Relaxed structures from a DFT study of an O vacancy in a stack of amorphous HfO2 between TiN(111) electrodes with 5.2 more O per nm²

They can include metastable forms and reference structures, such as a clean host or a free molecule. Learned potentials proposed many of the starting structures, and made any amorphous part.

A periodic cell (Hf53N45O117Ti60, net moment 2.8 μB), relaxed in HSE06:
275
Lattice="10.79 0 0 0.415 10.782 0 -0.3295 0.1799 26.0816" pbc="T T T"
Ti 10.836 2.445 0.034
Ti 8.899 4.714 0.037
Ti 0.782 5.44 -0.002
Ti 9.562 7.372 0.011
Ti 1.731 8.285 0.004
Ti 7.968 1.759 0.097
Ti 5.815 3.904 0.112
Ti 6.578 6.785 0.068
Ti 4.699 8.917 0.077
Ti 7.537 9.767 0.053
N 8.411 0.098 1.149
N 3.361 1.519 1.128
N 6.28 2.219 1.126
N 9.188 3.013 1.15
N 1.279 3.723 1.106
N 4.164 4.44 1.11
N 7.141 5.109 1.136
N 2.154 6.56 1.089
N 7.949 7.998 1.132
N 10.822 8.723 1.097
N 2.961 9.472 1.086
N 0.492 0.821 1.181
N 10.042 5.85 1.23
N 5.034 7.31 1.236
N 5.872 10.174 1.186
Ti 6.664 0.621 2.342
Ti 9.627 1.287 2.282
Ti 1.725 2.033 2.297
Ti 4.702 2.731 2.332
Ti 7.512 3.41 2.329
Ti 10.412 4.206 2.348
Ti 2.571 4.882 2.303
Ti 5.42 5.633 2.294
Ti 8.406 6.315 2.324
Ti 0.475 7.073 2.268
Ti 3.403 7.763 2.301
Ti 6.304 8.473 2.332
Ti 1.33 9.982 2.35
Ti 4.192 10.623 2.308
Ti 9.237 9.244 2.35
N 2.954 3.215 3.548
N 1.728 8.266 3.538
N 2.144 0.357 3.582
N 5.037 1.062 3.593
N 7.953 1.783 3.592
N 0.068 2.504 3.563
N 5.869 3.933 3.584
N 8.783 4.646 3.589
N 0.89 5.372 3.578
N 3.791 6.1 3.565
N 6.716 6.805 3.575
N 9.609 7.532 3.572
N 4.635 8.99 3.569
N 7.546 9.678 3.572
N 10.449 10.407 3.578
Ti 8.355 0.107 4.806
Ti 0.443 0.798 4.808
Ti 3.383 1.566 4.829
Ti 4.168 4.38 4.785
Ti 7.148 5.171 4.803
Ti 10.014 5.854 4.844
Ti 2.14 6.589 4.809
Ti 5.01 7.316 4.82
Ti 2.995 9.445 4.838
Ti 5.926 10.204 4.834
Ti 6.259 2.251 4.881
Ti 9.229 2.953 4.872
Ti 1.286 3.691 4.871
Ti 7.962 7.964 4.853
Ti 10.883 8.739 4.851
N 3.4 7.794 5.932
N 6.733 0.595 5.981
N 9.623 1.312 6.045
N 1.737 2.061 6.018
N 4.61 2.71 6
N 7.546 3.467 6.032
N 2.552 4.892 5.961
N 5.493 5.625 5.989
N 8.362 6.286 5.961
N 0.468 7.066 6.024
N 6.31 8.497 6.04
N 9.214 9.215 5.98
N 1.311 9.897 6.02
N 4.242 10.643 6.041
N 10.434 4.184 6.057
Ti 3.776 6.124 6.992
Ti 9.516 7.5 7.034
Ti 2.085 0.354 7.104
Ti 7.918 1.751 7.147
Ti 3.051 3.305 7.149
Ti 5.804 3.919 7.099
Ti 0.936 5.397 7.115
Ti 1.843 8.184 7.101
Ti 7.593 9.752 7.12
Ti 10.418 10.446 7.137
Ti 5.123 1.035 7.156
Ti 0.106 2.506 7.206
Ti 8.777 4.724 7.194
Ti 6.809 6.791 7.203
Ti 4.607 8.922 7.174
O 5.006 7.245 8.317
O 3.389 1.532 8.352
O 6.264 2.415 8.388
O 9.121 2.809 8.432
O 1.323 3.786 8.398
O 4.182 4.537 8.365
O 7.11 5.013 8.396
O 9.994 5.971 8.391
O 2.322 6.496 8.418
O 2.905 9.457 8.355
O 6.043 10.051 8.383
O 8.077 8.101 8.51
O 10.95 8.744 8.486
O 0.378 0.699 8.621
O 8.792 10.829 8.665
Hf 4.048 6.217 9.755
Hf 10.087 7.459 9.834
Hf 1.528 9.925 9.785
Hf 9.41 1.419 9.958
Hf 6.801 3.76 10.021
Hf 7.224 9.402 10.083
Hf 3.779 1.28 10.227
Hf 1.143 4.288 10.365
O 10.64 2.839 10.537
O 5.518 5.221 10.728
O 7.667 2.032 10.76
O 0.434 6.146 10.783
O 5.711 10.809 10.848
O 3.18 10.431 10.852
O 5.103 2.622 11.024
O 3.341 7.641 10.976
O 5.993 8.156 10.984
O 2.443 2.627 11.111
O 8.775 8.202 11.075
O 0.783 8.592 11.087
O 0.067 0.37 11.34
O 8.102 4.95 11.29
O 2.789 5.197 11.345
O 7.977 10.348 11.873
Hf 4.551 9.15 11.963
Hf 1.752 6.997 12.157
Hf 6.39 1.261 12.273
Hf 6.523 5.825 12.438
Hf 0.677 2.233 12.521
Hf 3.821 3.597 12.492
O 0.34 4.298 12.471
O 9.399 2.263 12.788
Hf 9.108 4.277 13.014
O 2.689 8.738 13.046
Hf 8.814 8.908 13.072
Hf 1.055 10.095 13.134
O 2.099 0.826 13.188
O 5.438 10.409 13.315
O 4.996 4.905 13.399
O 7.613 7.305 13.393
O 10.802 7.961 13.455
O 4.957 2.257 13.553
O 4.977 7.696 13.603
O 9.933 10.387 13.897
O 2.485 3.338 13.98
O 2.053 6.41 14.16
O 7.03 1.342 14.314
Hf 6.301 3.522 14.597
Hf 9.41 1.466 14.713
O 9.562 5.607 14.661
O 8.462 3.399 14.783
Hf 3.341 8.111 14.939
O 7.682 9.377 14.898
Hf 5.437 0.238 15.148
Hf 6.477 7.622 15.079
O 2.089 9.942 15.137
Hf 1.91 1.363 15.198
Hf 0.172 6.843 15.325
O 6.798 5.641 15.351
Hf 2.841 4.663 15.612
O 5.087 9.092 15.766
O 4.693 3.924 15.856
O 4.007 6.548 16
O 3.86 0.994 16.054
O 10.176 8.614 16.13
Hf 8.533 4.757 16.349
O 1.056 5.28 16.391
O 1.782 7.684 16.435
O 2.081 2.883 16.579
O 8.543 1.097 16.675
O 6.973 3.337 16.748
Hf 1.146 9.56 16.934
Hf 8.643 9.789 16.859
O 7.203 8.167 17.063
O 6.731 10.789 17.207
O 9.863 3.474 17.288
O 9.753 6.184 17.371
Hf 5.401 4.754 17.618
O 1.643 0.505 17.686
O 3.377 9.039 17.709
Hf 10.547 1.617 17.836
O 3.295 4.941 17.76
O 7.299 5.5 17.839
Hf 5.403 9.209 17.942
O 10.396 10.431 17.949
Hf 3.004 6.97 18.067
Hf 7.168 1.875 18.206
Hf 3.157 1.954 18.193
O 5.161 2.778 18.329
Hf 0.439 4.708 18.275
O 5.067 7.045 18.32
Hf 8.254 7.07 18.534
O 8.691 9.093 18.873
O 1.061 2.843 19.044
O 1.155 8.803 18.956
O 4.574 10.861 19
O 9.019 1.668 19.306
O 1.512 6.099 19.319
Hf 2.679 10.16 19.518
O 7.259 3.423 19.721
O 5.157 5.028 19.831
O 6.3 1.101 19.916
O 9.852 4.675 19.886
O 5.938 8.853 19.908
Hf 10.363 9.662 19.957
O 3.415 2.769 20.084
O 3.379 7.831 20.085
O 0.545 0.35 20.191
O 7.532 6.662 20.312
Hf 5.369 3.055 20.465
Hf 5.298 6.888 20.539
Hf 8.899 3.091 20.818
Hf 1.775 1.937 20.916
Hf 5.576 10.611 20.975
O 10.724 7.91 21.07
Hf 9.416 6.291 21.185
Hf 1.869 6.88 21.182
O 3.274 10.814 21.486
O -0.082 2.655 21.892
O 4.951 1.607 22.024
O 3.575 6.091 21.964
O 10.062 10.246 22.064
O 8.495 4.715 22.194
O 0.543 5.612 22.188
O 7.296 10.224 22.229
O 7.749 2.115 22.369
O 2.463 3.392 22.471
O 5.588 4.081 22.454
O 6.207 6.813 22.454
O 1.801 8.466 22.501
O 5.03 9.123 22.478
O 8.833 7.613 22.682
Hf 7.013 8.506 23.208
Hf 10.639 8.584 23.248
Hf 8.414 0.446 23.263
Hf 3.31 9.538 23.34
Hf 0.658 3.857 23.357
Hf 3.734 4.701 23.374
Hf 7.071 5.279 23.448
Hf 5.927 2.294 23.569
O 8.871 9.461 24.511
O 0.938 9.952 24.604
O 6.565 0.741 24.698
O 4.334 2.982 24.698
O 2.17 5.023 24.672
O 1.285 2.351 24.812
O 7.109 3.653 24.772
O 10.111 4.345 24.836
O 5.124 5.655 24.751
O 0.109 7.305 24.833
O 3.188 8.072 24.81
O 3.87 10.795 24.823
O 9.258 1.426 24.854
O 7.894 6.484 24.859
O 6.068 8.661 24.952
Ti 1.679 0.547 25.97
Ti 4.681 1.208 26.064
Ti 2.644 3.363 26.073
Ti 3.529 6.427 26.051
Ti 10.25 10.583 26.056

A periodic cell (Hf53N45O117Ti60, net moment 1.8 μB), relaxed in HSE06:
275
Lattice="10.79 0 0 0.415 10.782 0 -0.3295 0.1799 26.0816" pbc="T T T"
Ti 10.827 2.447 0.034
Ti 8.894 4.711 0.036
Ti 0.78 5.44 -0.002
Ti 9.558 7.369 0.008
Ti 1.723 8.287 0.003
Ti 7.968 1.76 0.094
Ti 5.808 3.902 0.113
Ti 6.572 6.783 0.064
Ti 4.702 8.921 0.079
Ti 7.527 9.766 0.055
N 8.408 0.099 1.149
N 3.359 1.518 1.123
N 6.278 2.216 1.125
N 9.187 3.013 1.149
N 1.275 3.722 1.104
N 4.157 4.443 1.105
N 7.137 5.106 1.132
N 2.149 6.561 1.087
N 7.946 8.001 1.128
N 10.818 8.719 1.094
N 2.955 9.472 1.083
N 0.488 0.817 1.177
N 10.036 5.848 1.229
N 5.029 7.308 1.235
N 5.865 10.173 1.19
Ti 6.659 0.607 2.337
Ti 9.622 1.29 2.278
Ti 1.72 2.032 2.289
Ti 4.691 2.736 2.322
Ti 7.516 3.406 2.324
Ti 10.411 4.203 2.343
Ti 2.566 4.878 2.3
Ti 5.416 5.627 2.294
Ti 8.4 6.316 2.32
Ti 0.469 7.074 2.265
Ti 3.394 7.762 2.292
Ti 6.3 8.472 2.328
Ti 9.239 9.244 2.348
Ti 4.189 10.621 2.306
Ti 1.32 9.98 2.357
N 2.948 3.213 3.548
N 1.722 8.265 3.536
N 2.138 0.357 3.581
N 5.034 1.06 3.589
N 7.948 1.78 3.588
N 0.063 2.502 3.562
N 5.866 3.931 3.579
N 8.779 4.644 3.587
N 0.885 5.371 3.574
N 3.785 6.098 3.563
N 6.712 6.804 3.572
N 9.605 7.531 3.569
N 4.628 8.988 3.566
N 7.541 9.676 3.571
N 10.444 10.406 3.576
Ti 8.361 0.108 4.798
Ti 0.44 0.792 4.804
Ti 3.382 1.564 4.822
Ti 4.171 4.375 4.787
Ti 7.141 5.17 4.799
Ti 10.01 5.852 4.836
Ti 2.133 6.59 4.805
Ti 5.005 7.314 4.812
Ti 7.956 7.964 4.848
Ti 2.994 9.444 4.837
Ti 5.919 10.201 4.838
Ti 6.252 2.257 4.873
Ti 9.217 2.953 4.878
Ti 1.276 3.691 4.872
Ti 10.874 8.73 4.854
N 3.395 7.79 5.928
N 6.728 0.593 5.975
N 9.617 1.311 6.043
N 1.728 2.06 6.017
N 4.604 2.701 5.988
N 7.54 3.464 6.028
N 2.544 4.89 5.956
N 5.483 5.626 5.98
N 8.36 6.285 5.953
N 0.462 7.061 6.021
N 6.305 8.498 6.035
N 9.206 9.215 5.975
N 1.293 9.898 6.02
N 4.234 10.638 6.034
N 10.433 4.183 6.051
Ti 3.77 6.118 6.987
Ti 9.514 7.5 7.031
Ti 2.083 0.349 7.101
Ti 7.909 1.746 7.149
Ti 3.053 3.299 7.139
Ti 5.793 3.917 7.077
Ti 0.925 5.399 7.111
Ti 1.833 8.191 7.094
Ti 7.588 9.745 7.116
Ti 5.106 1.03 7.152
Ti 0.09 2.499 7.209
Ti 8.784 4.721 7.181
Ti 6.798 6.794 7.188
Ti 4.599 8.922 7.169
Ti 10.393 10.449 7.151
O 5.005 7.245 8.321
O 3.375 1.535 8.353
O 6.246 2.413 8.408
O 1.318 3.782 8.397
O 4.189 4.525 8.378
O 7.108 5.02 8.395
O 9.991 5.963 8.403
O 2.315 6.481 8.439
O 2.899 9.455 8.362
O 6.039 10.039 8.388
O 9.081 2.805 8.469
O 8.086 8.094 8.524
O 10.947 8.752 8.489
O 0.349 0.715 8.637
O 8.758 10.809 8.763
Hf 4.031 6.209 9.726
Hf 10.09 7.461 9.823
Hf 1.518 9.939 9.77
Hf 6.77 3.757 9.949
Hf 9.381 1.431 9.987
Hf 7.253 9.397 10.053
Hf 3.764 1.285 10.219
Hf 1.133 4.297 10.342
O 10.626 2.86 10.553
O 7.648 2.1 10.839
O 5.505 5.205 10.752
O 0.418 6.146 10.802
O 3.181 10.434 10.846
O 5.704 10.798 10.84
O 5.11 2.622 11.027
O 3.368 7.633 10.988
O 6.026 8.147 11.012
O 2.44 2.638 11.099
O 8.792 8.2 11.084
O 0.802 8.599 11.088
O 2.774 5.205 11.338
O 0.068 0.388 11.356
O 8.04 4.956 11.366
Hf 4.559 9.145 11.944
O 7.989 10.354 11.868
Hf 1.759 7.006 12.151
Hf 6.341 1.194 12.259
Hf 6.47 5.888 12.432
Hf 0.691 2.238 12.521
Hf 3.816 3.633 12.468
O 0.347 4.305 12.501
O 9.416 2.297 12.806
Hf 9.147 4.294 13.027
O 2.71 8.742 13.049
Hf 8.833 8.902 13.066
Hf 1.068 10.102 13.13
O 2.117 0.835 13.186
O 5.455 10.43 13.305
O 4.972 4.939 13.4
O 7.642 7.284 13.4
O 5.033 2.33 13.502
O 10.809 7.966 13.458
O 5.015 7.69 13.595
O 9.937 10.392 13.891
O 2.517 3.339 13.974
O 2.058 6.417 14.157
O 7.037 1.343 14.293
Hf 6.293 3.545 14.642
Hf 9.417 1.466 14.718
O 9.572 5.61 14.665
O 8.464 3.407 14.784
Hf 3.353 8.111 14.939
O 7.687 9.371 14.891
Hf 6.496 7.615 15.093
O 2.102 9.946 15.135
Hf 5.478 0.208 15.164
Hf 1.932 1.362 15.197
O 6.822 5.63 15.329
Hf 0.188 6.845 15.328
Hf 2.852 4.669 15.614
O 5.102 9.082 15.761
O 4.707 3.938 15.878
O 3.893 0.992 16.01
O 4.021 6.551 15.991
O 10.186 8.613 16.129
Hf 8.548 4.752 16.362
O 1.065 5.279 16.391
O 1.794 7.688 16.429
O 2.115 2.883 16.572
O 8.545 1.091 16.672
O 6.983 3.336 16.757
Hf 1.157 9.566 16.933
Hf 8.66 9.785 16.868
O 7.215 8.161 17.063
O 6.741 10.776 17.21
O 9.879 3.469 17.285
O 9.761 6.183 17.374
O 1.659 0.508 17.68
Hf 5.403 4.752 17.665
O 3.392 9.039 17.703
Hf 10.558 1.615 17.846
O 3.299 4.952 17.764
O 7.302 5.508 17.828
O 10.405 10.43 17.95
Hf 5.413 9.202 17.954
Hf 3.006 6.978 18.076
Hf 7.176 1.872 18.222
Hf 3.163 1.957 18.212
O 5.167 2.772 18.339
Hf 0.448 4.71 18.286
O 5.071 7.037 18.324
Hf 8.262 7.068 18.545
O 1.169 8.804 18.946
O 8.701 9.091 18.874
O 1.08 2.845 19.038
O 4.582 10.86 18.997
O 9.027 1.67 19.305
O 1.518 6.101 19.322
Hf 2.689 10.159 19.52
O 7.263 3.42 19.717
O 5.163 5.021 19.84
O 6.307 1.094 19.92
O 9.857 4.672 19.881
O 5.945 8.846 19.908
Hf 10.373 9.659 19.965
O 3.425 2.771 20.094
O 3.383 7.833 20.084
O 0.552 0.353 20.18
O 7.536 6.652 20.312
Hf 5.382 3.042 20.484
Hf 5.298 6.886 20.555
Hf 8.905 3.09 20.832
Hf 1.786 1.932 20.929
Hf 5.581 10.603 20.99
O 10.733 7.909 21.061
Hf 9.424 6.288 21.194
Hf 1.874 6.875 21.192
O 3.276 10.813 21.483
O -0.075 2.654 21.886
O 4.955 1.597 22.03
O 3.586 6.091 21.961
O 10.061 10.248 22.054
O 8.497 4.711 22.194
O 0.545 5.61 22.181
O 7.295 10.215 22.226
O 7.747 2.112 22.36
O 2.466 3.387 22.467
O 5.589 4.073 22.451
O 6.215 6.809 22.454
O 1.804 8.463 22.498
O 5.029 9.111 22.471
O 8.84 7.612 22.675
Hf 7.022 8.501 23.216
Hf 8.412 0.444 23.263
Hf 10.644 8.588 23.255
Hf 0.662 3.85 23.372
Hf 3.736 4.696 23.379
Hf 3.312 9.526 23.351
Hf 7.07 5.273 23.455
Hf 5.924 2.29 23.585
O 8.873 9.454 24.5
O 0.94 9.949 24.593
O 6.57 0.728 24.692
O 4.325 2.983 24.696
O 2.161 5.02 24.658
O 5.127 5.65 24.741
O 9.257 1.426 24.845
O 1.28 2.349 24.805
O 7.11 3.646 24.77
O 10.103 4.345 24.83
O 0.108 7.302 24.827
O 3.188 8.065 24.81
O 3.871 10.795 24.818
O 7.893 6.489 24.851
O 6.059 8.657 24.948
Ti 1.682 0.543 25.971
Ti 4.683 1.201 26.063
Ti 2.638 3.362 26.075
Ti 3.528 6.422 26.051
Ti 10.243 10.58 26.056

A periodic cell (Hf53N45O118Ti60, net moment 3.7 μB), relaxed in HSE06:
276
Lattice="10.79 0 0 0.415 10.782 0 -0.3295 0.1799 26.0816" pbc="T T T"
Ti 10.832 2.449 0.039
Ti 2.977 3.175 -0.003
Ti 8.899 4.706 0.039
Ti 0.782 5.436 0.001
Ti 9.556 7.364 0.013
Ti 1.73 8.287 0.003
Ti 7.973 1.753 0.095
Ti 5.812 3.894 0.116
Ti 6.571 6.775 0.066
Ti 4.706 8.919 0.085
Ti 7.535 9.761 0.06
N 3.364 1.514 1.131
N 6.284 2.21 1.13
N 1.28 3.718 1.103
N 4.164 4.44 1.108
N 7.14 5.103 1.135
N 2.152 6.559 1.086
N 7.948 7.996 1.135
N 10.821 8.716 1.096
N 2.959 9.466 1.089
N 8.412 0.095 1.15
N 0.492 0.812 1.181
N 9.187 3.01 1.15
N 10.039 5.841 1.231
N 5.034 7.306 1.241
N 5.871 10.172 1.191
Ti 6.661 0.606 2.345
Ti 9.625 1.288 2.272
Ti 1.726 2.03 2.295
Ti 4.698 2.73 2.33
Ti 7.517 3.403 2.326
Ti 2.568 4.872 2.294
Ti 5.417 5.627 2.302
Ti 8.405 6.314 2.321
Ti 0.469 7.07 2.261
Ti 3.397 7.753 2.297
Ti 6.302 8.469 2.332
Ti 4.192 10.616 2.311
Ti 10.412 4.196 2.35
Ti 9.239 9.248 2.351
Ti 1.33 9.975 2.367
N 2.956 3.211 3.547
N 1.727 8.262 3.534
N 2.142 0.357 3.583
N 5.04 1.057 3.597
N 7.952 1.778 3.59
N 0.066 2.498 3.56
N 5.871 3.929 3.583
N 8.779 4.641 3.589
N 0.885 5.367 3.569
N 3.79 6.096 3.567
N 6.712 6.8 3.577
N 9.604 7.527 3.569
N 4.632 8.986 3.572
N 7.543 9.672 3.573
N 10.447 10.403 3.573
Ti 8.372 0.109 4.802
Ti 0.432 0.793 4.79
Ti 3.386 1.548 4.827
Ti 4.173 4.379 4.785
Ti 7.145 5.17 4.807
Ti 10.01 5.85 4.836
Ti 2.13 6.585 4.791
Ti 5.005 7.323 4.825
Ti 7.95 7.958 4.848
Ti 3 9.449 4.843
Ti 5.932 10.2 4.839
Ti 6.255 2.262 4.887
Ti 9.22 2.941 4.869
Ti 1.298 3.689 4.866
Ti 10.875 8.713 4.852
N 2.543 4.883 5.947
N 3.391 7.785 5.946
N 6.735 0.589 5.988
N 9.618 1.307 6.036
N 1.739 2.05 6.008
N 4.611 2.707 5.993
N 7.546 3.46 6.034
N 10.433 4.177 6.048
N 5.486 5.624 5.989
N 8.364 6.286 5.957
N 0.462 7.056 5.998
N 6.316 8.496 6.041
N 9.206 9.214 5.975
N 1.29 9.892 6.007
N 4.238 10.64 6.045
Ti 3.761 6.091 6.987
Ti 9.533 7.5 7.024
Ti 2.067 0.345 7.115
Ti 7.921 1.744 7.149
Ti 3.07 3.303 7.136
Ti 5.799 3.919 7.11
Ti 0.926 5.414 7.087
Ti 1.81 8.186 7.085
Ti 7.598 9.739 7.131
Ti 10.401 10.448 7.149
Ti 5.111 1.036 7.162
Ti 0.098 2.476 7.186
Ti 8.759 4.718 7.2
Ti 6.801 6.777 7.199
Ti 4.612 8.941 7.174
O 1.333 3.771 8.337
O 5.005 7.26 8.302
O 3.372 1.533 8.354
O 6.288 2.408 8.385
O 4.175 4.548 8.371
O 7.088 5.012 8.43
O 10.012 5.952 8.384
O 10.913 8.728 8.446
O 2.859 9.442 8.359
O 6.061 10.045 8.403
O 9.129 2.814 8.45
O 2.297 6.447 8.474
O 8.105 8.096 8.558
O 0.361 0.705 8.657
O 8.805 10.814 8.747
Hf 4.008 6.306 9.731
Hf 9.995 7.469 9.814
Hf 1.485 9.906 9.794
Hf 9.446 1.451 9.953
Hf 6.783 3.703 10.028
Hf 7.217 9.42 10.095
Hf 3.669 1.292 10.236
Hf 1.165 4.398 10.223
O 10.686 2.934 10.539
O 7.686 2.005 10.775
O 5.361 5.123 10.768
O 0.325 6.137 10.801
O 3.143 10.415 10.811
O 5.096 2.564 10.885
O 5.646 10.798 10.858
O 3.279 7.719 10.97
O 5.95 8.135 10.961
O 0.659 8.555 10.999
O 2.455 2.778 11.064
O 8.696 8.147 11.148
O 8.128 5.005 11.221
O 2.739 5.307 11.296
O 0.142 0.457 11.416
Hf 4.532 9.19 11.933
O 7.923 10.337 11.921
Hf 1.645 7.069 12.121
Hf 6.312 1.284 12.237
Hf 4.099 3.871 12.219
Hf 6.606 5.896 12.304
Hf 0.759 2.41 12.435
O 0.355 4.374 12.574
O 9.466 2.357 12.782
O 2.284 0.93 13.03
Hf 9.092 4.349 12.985
O 2.579 8.845 12.998
Hf 8.817 8.882 13.098
O 5.088 5.133 13.428
O 10.721 7.883 13.442
Hf 1.212 10.342 13.352
O 5.408 10.51 13.358
O 4.753 2.341 13.547
O 7.523 7.328 13.492
O 4.91 7.888 13.554
O 2.637 3.669 13.807
O 9.991 10.436 13.865
O 7.047 1.383 14.214
O 2.075 6.524 14.159
O 0.485 1.58 14.374
Hf 6.312 3.648 14.473
Hf 9.233 1.494 14.691
O 8.453 3.425 14.746
O 9.524 5.618 14.703
Hf 2.933 1.866 14.757
Hf 3.335 8.186 14.872
O 7.711 9.419 14.945
Hf 6.317 7.477 15.156
O 2.115 9.911 15.175
Hf 6.123 10.856 15.159
Hf 0.184 6.82 15.315
Hf 2.932 4.905 15.536
O 6.759 5.556 15.565
O 4.687 3.914 15.767
O 4.273 6.633 15.767
O 5.12 9.095 15.819
O 4.177 0.988 16.067
O 10.251 8.583 16.136
O 1.054 5.192 16.312
O 2.324 2.855 16.393
Hf 8.547 4.708 16.387
O 1.87 7.602 16.482
O 8.531 1.022 16.618
O 6.999 3.268 16.737
Hf 8.696 9.704 16.911
O 7.251 8.084 17.047
Hf 1.23 9.519 16.982
O 9.912 3.395 17.238
O 6.819 10.707 17.314
O 9.78 6.14 17.395
Hf 5.461 4.723 17.544
O 3.369 5.103 17.615
O 1.63 0.49 17.714
O 3.384 9.061 17.753
Hf 10.552 1.573 17.943
O 7.361 5.385 17.944
Hf 5.425 9.206 17.983
O 10.418 10.372 17.958
Hf 7.144 1.84 18.219
Hf 3.166 1.925 18.153
Hf 3.028 7.03 18.187
O 5.159 2.789 18.299
Hf 0.429 4.723 18.25
O 5.1 7.087 18.311
Hf 8.257 7.007 18.567
O 8.723 9.025 18.913
O 1.115 2.86 18.957
O 1.198 8.769 19.004
O 4.569 10.873 19.007
O 8.994 1.643 19.304
O 1.554 6.045 19.338
Hf 2.682 10.188 19.552
O 7.249 3.395 19.74
O 5.144 5.039 19.79
O 6.27 1.11 19.926
O 9.854 4.65 19.871
O 5.938 8.858 19.947
O 3.406 2.785 20.03
Hf 10.376 9.629 19.988
O 0.508 0.399 20.135
O 3.404 7.815 20.134
O 7.524 6.645 20.344
Hf 5.351 3.074 20.461
Hf 5.326 6.869 20.562
Hf 8.882 3.088 20.845
Hf 1.784 1.96 20.91
Hf 5.571 10.62 21.012
O 10.726 7.882 21.077
Hf 9.423 6.268 21.215
Hf 1.875 6.843 21.224
O 3.226 10.848 21.503
O -0.074 2.654 21.874
O 4.929 1.625 22.024
O 3.583 6.062 21.977
O 10.067 10.235 22.052
O 8.485 4.697 22.201
O 0.534 5.591 22.191
O 7.293 10.229 22.225
O 7.753 2.103 22.371
O 5.593 4.08 22.439
O 2.47 3.378 22.454
O 6.193 6.824 22.472
O 1.798 8.443 22.501
O 5.009 9.159 22.508
O 8.824 7.604 22.679
Hf 7.007 8.516 23.217
Hf 8.422 0.439 23.271
Hf 10.637 8.573 23.264
Hf 0.666 3.824 23.386
Hf 3.739 4.674 23.394
Hf 3.275 9.544 23.376
Hf 7.059 5.282 23.468
Hf 5.933 2.287 23.573
O 8.882 9.451 24.497
O 0.963 9.944 24.575
O 6.58 0.726 24.686
O 4.332 2.972 24.695
O 2.156 5.006 24.658
O 5.133 5.645 24.743
O 9.268 1.421 24.845
O 1.285 2.336 24.801
O 7.107 3.644 24.766
O 10.102 4.34 24.828
O 0.11 7.293 24.829
O 3.19 8.067 24.813
O 3.874 10.801 24.835
O 7.9 6.484 24.859
O 6.066 8.652 24.956
Ti 1.685 0.541 25.975
Ti 4.686 1.205 26.066
Ti 3.537 6.423 26.052
Ti 10.252 10.57 26.055
